Relaxed surfaces of Cs2GeSn (P-42c)

Miller indices refer to the conventional cell with roughly a = 14.2 Å, c = 13.9 Å. A slab's termination, or an adsorbate's site, needn't be the most stable one. Unless it was free, the lattice is the bulk crystal's, which may come from another functional.

A (001) slab (32 Cs, 16 Ge and 16 Sn atoms), relaxed in r2SCAN with the first 32 atoms held:
64
Lattice="14.232 0 0 0 14.232 0 0 0 32.2141" pbc="T T F"
Cs 9.598 6.166 12.701
Cs 4.634 8.066 12.701
Cs 2.25 4.732 12.95
Cs 11.982 9.5 12.95
Cs 4.997 0.983 13.194
Cs 9.235 13.249 13.194
Ge 0.978 0.858 13.368
Ge 13.254 13.374 13.368
Ge 13.374 0.978 15.149
Ge 0.858 13.254 15.149
Cs 13.249 4.997 15.323
Cs 0.983 9.235 15.323
Cs 9.5 2.25 15.567
Cs 4.732 11.982 15.567
Cs 6.166 4.634 15.816
Cs 8.066 9.598 15.816
Sn 9.684 6.17 16.697
Sn 4.548 8.062 16.697
Ge 6.212 0.914 16.915
Cs 2.23 1.899 16.891
Sn 2.485 5.986 16.868
Sn 11.747 8.246 16.868
Cs 12.002 12.333 16.891
Ge 8.02 13.318 16.915
Ge 8.02 0.914 18.735
Ge 6.212 13.318 18.735
Cs 12.002 1.899 18.759
Sn 11.747 5.986 18.782
Sn 2.485 8.246 18.782
Cs 2.23 12.333 18.759
Sn 4.548 6.17 18.953
Sn 9.684 8.062 18.953
Cs 9.308 0.809 8.429
Cs 4.924 13.423 8.429
Cs 12.129 5.001 8.458
Cs 2.103 9.231 8.458
Cs 4.67 5.868 8.711
Cs 9.562 8.364 8.711
Sn 8.27 4.522 9.494
Sn 5.962 9.71 9.494
Sn 6.207 2.442 9.748
Sn 8.025 11.79 9.748
Ge 0.922 6.202 9.858
Ge 13.31 8.03 9.858
Sn 8.449 2.52 11.68
Ge 13.331 6.21 11.665
Ge 0.901 8.022 11.665
Sn 5.783 11.712 11.68
Cs 12.504 2.392 11.765
Sn 6.344 4.538 11.771
Sn 7.888 9.694 11.771
Cs 1.728 11.84 11.765
Cs 8.177 4.646 19.856
Cs 6.055 9.586 19.856
Cs 4.719 1.982 20.114
Cs 9.512 12.25 20.114
Cs 0.885 4.926 20.185
Cs 13.347 9.306 20.185
Ge 0.861 0.973 20.516
Ge 13.371 13.259 20.516
Ge 13.237 0.891 22.257
Ge 0.995 13.341 22.257
Cs 1.788 1.982 23.913
Cs 12.444 12.25 23.913

A (001) slab (32 Cs, 16 Ge and 16 Sn atoms), relaxed in r2SCAN:
64
Lattice="14.232 0 0 0 14.232 0 0 0 28.866" pbc="T T F"
Ge 13.492 0.826 8.32
Cs 13.294 4.853 8.319
Cs 0.938 9.379 8.319
Ge 0.74 13.406 8.32
Cs 9.517 1.93 8.549
Cs 4.715 12.302 8.549
Cs 6.071 4.753 8.746
Cs 8.161 9.478 8.746
Sn 9.694 6.042 9.632
Sn 4.538 8.19 9.632
Sn 2.452 6.134 9.808
Sn 11.78 8.098 9.808
Cs 2.496 2.091 9.993
Cs 11.736 12.141 9.993
Ge 6.282 0.989 10.081
Ge 7.95 13.243 10.081
Cs 11.972 1.841 11.836
Sn 11.728 5.882 11.756
Sn 2.504 8.35 11.756
Cs 2.26 12.391 11.836
Ge 8.083 0.851 11.889
Sn 4.54 6.246 11.888
Sn 9.692 7.986 11.888
Ge 6.149 13.381 11.889
Cs 8.039 4.613 12.829
Cs 6.193 9.619 12.829
Cs 4.764 2.278 13.277
Cs 1 5.04 13.261
Cs 13.232 9.192 13.261
Cs 9.468 11.954 13.277
Ge 0.836 0.995 13.538
Ge 13.396 13.237 13.538
Ge 13.237 0.836 15.328
Ge 0.995 13.396 15.328
Cs 9.192 1 15.605
Cs 11.954 4.764 15.589
Cs 2.278 9.468 15.589
Cs 5.04 13.232 15.605
Cs 4.613 6.193 16.037
Cs 9.619 8.039 16.037
Cs 1.841 2.26 17.03
Sn 7.986 4.54 16.978
Ge 0.851 6.149 16.977
Ge 13.381 8.083 16.977
Sn 6.246 9.692 16.978
Cs 12.391 11.972 17.03
Sn 5.882 2.504 17.11
Sn 8.35 11.728 17.11
Ge 13.243 6.282 18.785
Ge 0.989 7.95 18.785
Cs 12.141 2.496 18.873
Cs 2.091 11.736 18.873
Sn 8.098 2.452 19.058
Sn 6.134 11.78 19.058
Sn 6.042 4.538 19.234
Sn 8.19 9.694 19.234
Cs 9.478 6.071 20.12
Cs 4.753 8.161 20.12
Cs 1.93 4.715 20.317
Cs 12.302 9.517 20.317
Ge 0.826 0.74 20.546
Cs 4.853 0.938 20.547
Cs 9.379 13.294 20.547
Ge 13.406 13.492 20.546

A (110) slab (64 Cs, 32 Ge and 32 Sn atoms), relaxed in r2SCAN with the first 82 atoms held:
128
Lattice="14.2661 0 0 0 20.127 0 0 0 38.3432" pbc="T T F"
Cs 13.202 2.839 12.941
Cs 6.069 17.289 12.941
Sn 9.743 7.588 13.096
Sn 2.61 12.539 13.096
Ge 4.476 5.039 13.423
Ge 11.609 15.089 13.423
Cs 2.633 0.234 14.25
Cs 9.766 19.893 14.25
Cs 8.198 4.229 14.331
Cs 1.065 15.899 14.331
Sn 11.656 5.99 14.694
Sn 11.827 8.917 14.685
Cs 1.557 8.98 14.743
Cs 8.69 11.147 14.743
Sn 4.694 11.21 14.685
Sn 4.523 14.137 14.694
Cs 1.308 4.936 15.415
Cs 8.441 15.191 15.415
Ge 13.376 0.085 15.871
Ge 6.243 20.042 15.871
Sn 9.572 7.579 16.023
Sn 2.439 12.548 16.023
Cs 5.576 7.637 16.086
Cs 12.709 12.49 16.086
Cs 4.5 2.92 16.936
Cs 11.634 17.207 16.936
Ge 8.023 1.298 17.085
Ge 0.89 18.829 17.085
Ge 0.89 1.298 17.254
Ge 8.023 18.829 17.254
Cs 11.634 2.92 17.404
Cs 4.5 17.207 17.404
Sn 2.439 7.579 18.316
Cs 12.709 7.637 18.254
Cs 5.576 12.49 18.254
Sn 9.572 12.548 18.316
Ge 6.243 0.085 18.468
Ge 13.376 20.042 18.468
Cs 8.441 4.936 18.925
Cs 1.308 15.191 18.925
Sn 4.523 5.99 19.645
Cs 8.69 8.98 19.596
Cs 1.557 11.147 19.596
Sn 11.656 14.137 19.645
Sn 4.694 8.917 19.655
Sn 11.827 11.21 19.655
Cs 1.065 4.229 20.008
Cs 8.198 15.899 20.008
Cs 9.766 0.234 20.09
Cs 2.633 19.893 20.09
Ge 11.609 5.039 20.916
Ge 4.476 15.089 20.916
Sn 2.61 7.588 21.243
Sn 9.743 12.539 21.243
Cs 6.069 2.839 21.398
Cs 13.202 17.289 21.398
Cs 12.958 1.755 22.106
Cs 5.825 18.372 22.106
Ge 9.79 3.746 22.208
Ge 9.79 6.317 22.195
Ge 2.657 13.81 22.195
Ge 2.657 16.381 22.208
Cs 12.958 8.309 22.297
Cs 5.825 11.818 22.297
Cs 6.069 7.225 23.005
Cs 13.202 12.902 23.005
Sn 2.61 2.475 23.16
Sn 9.743 17.652 23.16
Ge 11.609 5.025 23.487
Ge 4.476 15.102 23.487
Cs 9.766 9.83 24.313
Cs 2.633 10.297 24.313
Cs 1.065 5.835 24.395
Cs 8.198 14.292 24.395
Sn 4.694 1.146 24.748
Sn 11.827 18.981 24.748
Cs 8.69 1.084 24.806
Sn 4.523 4.074 24.758
Sn 11.656 16.054 24.758
Cs 1.557 19.043 24.806
Cs 8.441 5.127 25.478
Cs 1.308 15 25.478
Sn 9.922 2.277 8.04
Sn 2.789 17.85 8.04
Cs 6.085 2.386 8.135
Cs 13.218 17.741 8.135
Cs 1.414 5.058 8.932
Cs 8.547 15.069 8.932
Cs 1.625 1.114 9.53
Sn 11.876 3.856 9.493
Sn 4.743 16.271 9.493
Cs 8.758 19.013 9.53
Sn 12.003 0.936 9.61
Sn 4.87 19.191 9.61
Cs 8.504 5.621 9.961
Cs 1.371 14.506 9.961
Ge 4.5 4.9 10.854
Ge 11.633 15.227 10.854
Sn 9.834 2.3 11.055
Sn 2.701 17.827 11.055
Cs 13.13 7.011 11.42
Cs 5.997 13.116 11.42
Cs 5.515 8.3 11.971
Cs 12.648 11.827 11.971
Ge 2.609 6.181 12.099
Ge 9.742 13.946 12.099
Ge 2.709 3.625 12.194
Ge 9.842 16.503 12.194
Cs 5.89 1.69 12.331
Cs 13.023 18.437 12.331
Ge 6.122 9.836 25.717
Ge 13.255 10.291 25.717
Cs 13.015 2.304 26.146
Cs 5.882 17.823 26.146
Sn 2.536 2.479 26.191
Sn 9.67 17.648 26.191
Cs 11.728 7.298 26.893
Cs 4.595 12.829 26.893
Ge 0.757 8.96 26.997
Ge 7.89 11.168 26.997
Ge 7.843 8.555 27.079
Ge 0.71 11.572 27.079
Cs 4.253 6.978 27.38
Cs 11.386 13.149 27.38
Ge 6.086 9.942 28.32
Ge 13.219 10.185 28.32
Cs 9.558 9.948 29.841
Cs 2.424 10.179 29.841

A (102) slab (64 Cs, 32 Ge and 32 Sn atoms), relaxed in r2SCAN with the first 75 atoms held:
128
Lattice="14.232 0 0 0 31.8389 0 0 0 32.3252" pbc="T T F"
Cs 12.002 19.434 12.903
Cs 9.235 6.794 13.013
Sn 9.684 14.693 12.973
Sn 2.485 14.934 13.044
Cs 9.598 28.522 13.035
Cs 12.333 3.219 13.051
Cs 0.983 11.337 13.118
Sn 8.246 3.001 13.186
Ge 13.254 6.761 13.225
Ge 13.374 22.787 13.172
Ge 0.914 30.672 13.187
Cs 2.25 27.128 13.455
Cs 8.066 11.232 13.722
Sn 4.548 13.001 13.822
Cs 4.997 5.037 13.894
Ge 0.978 5.226 13.994
Ge 0.858 21.039 14.048
Ge 13.318 29.056 13.997
Sn 11.747 12.913 14.056
Cs 4.732 19.714 14.244
Sn 6.17 1.233 14.263
Sn 6.17 27.471 14.548
Cs 4.732 8.99 14.567
Ge 0.858 7.665 14.763
Sn 11.747 15.791 14.755
Ge 0.978 23.478 14.817
Ge 13.318 31.487 14.814
Cs 4.997 23.667 14.917
Sn 4.548 15.703 14.99
Cs 8.066 17.471 15.089
Cs 2.25 1.576 15.356
Ge 13.374 5.917 15.639
Ge 13.254 21.943 15.586
Sn 8.246 25.703 15.625
Ge 0.914 29.871 15.624
Cs 0.983 17.367 15.693
Cs 9.598 0.182 15.776
Sn 2.485 13.77 15.767
Sn 9.684 14.011 15.838
Cs 9.235 21.91 15.798
Cs 12.333 25.485 15.76
Cs 12.002 9.27 15.908
Ge 8.02 8.399 16.371
Cs 9.5 4.967 16.583
Sn 8.062 28.481 16.564
Cs 4.634 30.323 16.627
Ge 6.212 6.766 17.19
Cs 6.166 13.033 17.314
Sn 5.986 26.56 17.336
Cs 1.899 26.322 17.43
Cs 11.982 29.152 17.493
Cs 13.249 2.402 17.596
Cs 2.23 5.874 17.61
Cs 2.23 10.107 17.578
Cs 13.249 13.579 17.592
Cs 11.982 18.668 17.695
Cs 1.899 21.498 17.758
Cs 6.166 2.948 17.874
Sn 5.986 21.259 17.852
Ge 6.212 9.215 17.998
Cs 9.5 11.013 18.605
Cs 4.634 17.497 18.561
Sn 8.062 19.338 18.624
Ge 8.02 7.581 18.817
Cs 12.002 6.711 19.28
Sn 9.684 1.969 19.35
Sn 2.485 2.21 19.421
Cs 9.598 15.799 19.412
Cs 12.333 22.334 19.428
Cs 9.235 25.91 19.39
Ge 13.374 10.064 19.549
Cs 0.983 30.452 19.495
Ge 0.914 17.949 19.564
Sn 8.246 22.117 19.563
Ge 13.254 25.876 19.602
Cs 5.776 21.448 8.127
Ge 8.363 20.969 10.22
Cs 9.376 17.624 10.293
Cs 1.593 6.502 10.911
Ge 6.399 19.396 10.899
Sn 5.99 2.295 11.441
Cs 13.358 15.032 11.435
Cs 2.405 22.52 11.418
Cs 12.106 31.283 11.398
Cs 5.906 15.685 11.455
Ge 6.397 21.865 11.629
Cs 4.537 30.563 11.985
Sn 8.059 0.31 12.119
Cs 9.653 23.687 12.145
Ge 8.1 20.223 12.632
Cs 2.328 14.389 19.662
Cs 7.829 30.466 19.95
Cs 4.891 24.192 20.116
Ge 13.388 16.23 20.297
Sn 11.68 0.13 20.408
Sn 4.592 0.475 20.401
Ge 0.916 8.358 20.354
Ge 0.983 24.381 20.427
Cs 4.568 7.027 20.526
Sn 6.123 20.387 20.66
Ge 1.127 10.823 21.031
Sn 6.23 14.509 20.992
Sn 11.73 3.016 21.147
Ge 0.841 26.854 21.081
Ge 13.27 18.616 21.2
Sn 4.418 3.296 21.345
Cs 5.089 10.841 21.282
Cs 8.082 4.638 21.431
Cs 1.889 20.715 21.819
Cs 12.413 12.803 21.859
Sn 8.416 12.775 21.951
Ge 0.951 17.045 21.977
Ge 13.327 25.089 22.014
Cs 0.84 4.916 22.085
Ge 13.541 9.317 22.05
Cs 9.506 19.428 22.147
Sn 9.64 1.231 22.232
Sn 2.449 1.284 22.222
Cs 12.088 28.392 22.209
Cs 9.928 9.206 22.344
Sn 8.206 15.522 22.988
Cs 4.862 17.403 22.992
Cs 2.404 13.427 23.572
Cs 12.007 16.452 23.747
Cs 13.277 0.936 23.803
Cs 6.043 0.98 23.815
Sn 6.272 13.526 23.838
Cs 1.946 25.297 23.895

A (210) slab (64 Cs, 32 Ge and 32 Sn atoms), relaxed in r2SCAN with the first 75 atoms held:
128
Lattice="14.2661 0 0 0 31.8237 0 0 0 32.1445" pbc="T T F"
Ge 4.476 31.424 12.49
Sn 9.743 2.122 12.986
Cs 6.069 7.72 12.995
Cs 5.576 17.871 13.064
Sn 9.572 17.907 13.142
Cs 8.198 30.368 13.095
Ge 11.609 9.96 13.234
Cs 8.69 14.116 13.228
Ge 6.243 25.789 13.192
Ge 13.376 25.95 13.246
Cs 12.958 6.469 13.324
Sn 4.694 14.038 13.263
Cs 11.634 22.763 13.306
Cs 4.5 22.615 13.749
Cs 1.557 16.173 13.913
Sn 11.656 0.101 13.997
Sn 11.827 16.214 13.988
Ge 0.89 24.254 13.96
Ge 9.79 8.326 14.051
Ge 8.023 24.2 14.121
Cs 1.308 30.697 14.347
Sn 2.61 12.276 14.35
Sn 2.61 6.819 14.552
Cs 1.308 20.221 14.555
Ge 8.023 26.717 14.781
Sn 11.827 2.881 14.913
Ge 9.79 10.769 14.851
Sn 11.656 18.994 14.905
Ge 0.89 26.664 14.942
Cs 1.557 2.922 14.988
Cs 4.5 28.303 15.152
Sn 4.694 5.056 15.638
Cs 12.958 12.626 15.578
Cs 11.634 28.155 15.596
Cs 8.69 4.978 15.674
Ge 11.609 9.134 15.668
Ge 13.376 24.968 15.656
Ge 6.243 25.129 15.709
Cs 5.576 1.223 15.838
Sn 9.572 1.188 15.76
Cs 8.198 20.55 15.807
Cs 6.069 11.374 15.906
Sn 9.743 16.972 15.916
Ge 4.476 19.494 16.412
Sn 4.523 7.83 16.573
Cs 5.825 15.955 16.687
Cs 1.065 9.616 16.786
Cs 2.633 24.314 17.147
Ge 2.657 17.877 17.22
Sn 2.439 5.902 17.331
Cs 9.766 24.757 17.295
Cs 12.709 5.827 17.372
Cs 8.441 8.601 17.59
Cs 13.202 21.429 17.565
Cs 13.202 16.76 17.702
Cs 8.441 29.587 17.677
Sn 2.439 0.462 17.935
Cs 12.709 0.537 17.894
Cs 9.766 13.431 17.972
Ge 2.657 20.311 18.046
Cs 2.633 13.875 18.119
Cs 1.065 28.573 18.481
Cs 5.825 22.233 18.579
Sn 4.523 30.359 18.693
Ge 4.476 18.694 18.855
Cs 5.576 5.142 19.429
Sn 9.743 21.217 19.351
Cs 6.069 26.815 19.36
Sn 9.572 5.177 19.507
Cs 8.198 17.639 19.46
Sn 4.694 1.309 19.628
Cs 8.69 1.387 19.593
Ge 6.243 13.06 19.557
Ge 13.376 13.22 19.611
Ge 11.609 29.054 19.598
Cs 2.003 0.023 7.879
Ge 4.583 31.816 10.007
Cs 5.858 28.506 10.418
Ge 2.806 30.167 10.966
Cs 13.246 2.22 11.318
Ge 2.557 0.875 11.358
Cs 8.496 10.461 11.446
Sn 2.534 13.253 11.48
Cs 13.483 29.188 11.48
Cs 12.995 13.299 11.569
Cs 9.817 26.033 11.806
Cs 2.649 26.351 11.807
Cs 5.73 2.942 11.949
Cs 1.214 9.566 12.154
Sn 4.567 11.311 12.289
Cs 13.008 25.514 19.584
Cs 12.035 9.841 19.842
Cs 4.275 10.008 19.981
Ge 9.845 27.275 20.247
Sn 11.827 3.449 20.317
Cs 1.423 3.496 20.358
Ge 7.964 11.352 20.365
Ge 0.985 11.725 20.425
Sn 11.727 19.264 20.354
Cs 1.208 17.878 20.661
Sn 2.561 31.404 20.702
Sn 2.623 25.641 20.909
Ge 8.06 13.852 21.141
Ge 0.843 14.203 21.223
Sn 11.89 22.055 21.23
Ge 9.671 29.65 21.163
Sn 11.763 6.164 21.304
Cs 1.559 21.902 21.359
Cs 4.619 15.41 21.551
Cs 11.551 15.586 21.912
Sn 4.812 23.945 21.916
Cs 8.719 24.043 21.925
Ge 6.256 12.277 22.046
Ge 11.573 28.084 21.98
Ge 13.435 12.447 22.062
Sn 9.77 20.306 22.237
Cs 5.925 30.547 22.244
Cs 12.287 0.069 22.255
Sn 9.77 4.137 22.285
Cs 8.469 7.756 22.276
Cs 5.974 20.333 22.346
Sn 4.608 26.707 22.879
Cs 1.234 28.541 22.95
Cs 9.935 11.907 23.354
Cs 2.512 12.031 23.563
Cs 13.111 24.824 23.702
Sn 2.686 24.724 23.781
Cs 8.405 27.612 23.771

A (210) slab (64 Cs, 32 Ge and 32 Sn atoms), relaxed in r2SCAN with the first 75 atoms held:
128
Lattice="14.2661 0 0 0 31.8237 0 0 0 32.1445" pbc="T T F"
Ge 4.476 31.424 12.49
Sn 9.743 2.122 12.986
Cs 6.069 7.72 12.995
Cs 5.576 17.871 13.064
Sn 9.572 17.907 13.142
Cs 8.198 30.368 13.095
Ge 11.609 9.96 13.234
Cs 8.69 14.116 13.228
Ge 6.243 25.789 13.192
Ge 13.376 25.95 13.246
Cs 12.958 6.469 13.324
Sn 4.694 14.038 13.263
Cs 11.634 22.763 13.306
Cs 4.5 22.615 13.749
Cs 1.557 16.173 13.913
Sn 11.656 0.101 13.997
Sn 11.827 16.214 13.988
Ge 0.89 24.254 13.96
Ge 9.79 8.326 14.051
Ge 8.023 24.2 14.121
Cs 1.308 30.697 14.347
Sn 2.61 12.276 14.35
Sn 2.61 6.819 14.552
Cs 1.308 20.221 14.555
Ge 8.023 26.717 14.781
Sn 11.827 2.881 14.913
Ge 9.79 10.769 14.851
Sn 11.656 18.994 14.905
Ge 0.89 26.664 14.942
Cs 1.557 2.922 14.988
Cs 4.5 28.303 15.152
Sn 4.694 5.056 15.638
Cs 12.958 12.626 15.578
Cs 11.634 28.155 15.596
Cs 8.69 4.978 15.674
Ge 11.609 9.134 15.668
Ge 13.376 24.968 15.656
Ge 6.243 25.129 15.709
Cs 5.576 1.223 15.838
Sn 9.572 1.188 15.76
Cs 8.198 20.55 15.807
Cs 6.069 11.374 15.906
Sn 9.743 16.972 15.916
Ge 4.476 19.494 16.412
Sn 4.523 7.83 16.573
Cs 5.825 15.955 16.687
Cs 1.065 9.616 16.786
Cs 2.633 24.314 17.147
Ge 2.657 17.877 17.22
Sn 2.439 5.902 17.331
Cs 9.766 24.757 17.295
Cs 12.709 5.827 17.372
Cs 8.441 8.601 17.59
Cs 13.202 21.429 17.565
Cs 13.202 16.76 17.702
Cs 8.441 29.587 17.677
Sn 2.439 0.462 17.935
Cs 12.709 0.537 17.894
Cs 9.766 13.431 17.972
Ge 2.657 20.311 18.046
Cs 2.633 13.875 18.119
Cs 1.065 28.573 18.481
Cs 5.825 22.233 18.579
Sn 4.523 30.359 18.693
Ge 4.476 18.694 18.855
Cs 5.576 5.142 19.429
Sn 9.743 21.217 19.351
Cs 6.069 26.815 19.36
Sn 9.572 5.177 19.507
Cs 8.198 17.639 19.46
Sn 4.694 1.309 19.628
Cs 8.69 1.387 19.593
Ge 6.243 13.06 19.557
Ge 13.376 13.22 19.611
Ge 11.609 29.054 19.598
Cs 1.945 31.762 7.887
Ge 4.553 31.81 10.002
Cs 5.871 28.518 10.388
Ge 2.805 30.152 10.99
Cs 13.223 2.184 11.281
Ge 2.537 0.86 11.368
Cs 8.499 10.458 11.441
Sn 2.534 13.251 11.48
Cs 13.46 29.186 11.453
Cs 12.994 13.301 11.564
Cs 9.813 26.034 11.784
Cs 2.646 26.355 11.798
Cs 5.724 2.926 11.916
Cs 1.213 9.565 12.148
Sn 4.568 11.311 12.289
Cs 13.007 25.515 19.576
Cs 12.03 9.852 19.835
Cs 4.27 10.01 19.975
Ge 9.846 27.278 20.254
Cs 1.429 3.495 20.352
Sn 11.828 3.457 20.361
Ge 7.963 11.351 20.366
Ge 0.984 11.725 20.426
Sn 11.728 19.263 20.353
Cs 1.208 17.882 20.658
Sn 2.561 31.407 20.705
Sn 2.622 25.645 20.914
Ge 8.059 13.851 21.143
Ge 0.842 14.204 21.223
Sn 11.89 22.053 21.23
Ge 9.677 29.655 21.168
Sn 11.748 6.182 21.303
Cs 1.558 21.905 21.359
Cs 4.62 15.415 21.547
Cs 11.551 15.59 21.911
Sn 4.809 23.949 21.918
Cs 8.717 24.042 21.924
Ge 6.254 12.275 22.047
Ge 11.579 28.087 21.981
Ge 13.434 12.449 22.063
Cs 12.324 0.044 22.241
Sn 9.771 20.302 22.236
Cs 5.931 30.545 22.243
Sn 9.736 4.154 22.285
Cs 8.447 7.788 22.262
Cs 5.978 20.337 22.346
Sn 4.612 26.709 22.885
Cs 1.236 28.543 22.958
Cs 9.938 11.914 23.356
Cs 2.513 12.035 23.563
Cs 13.106 24.831 23.694
Sn 2.684 24.731 23.786
Cs 8.414 27.613 23.776
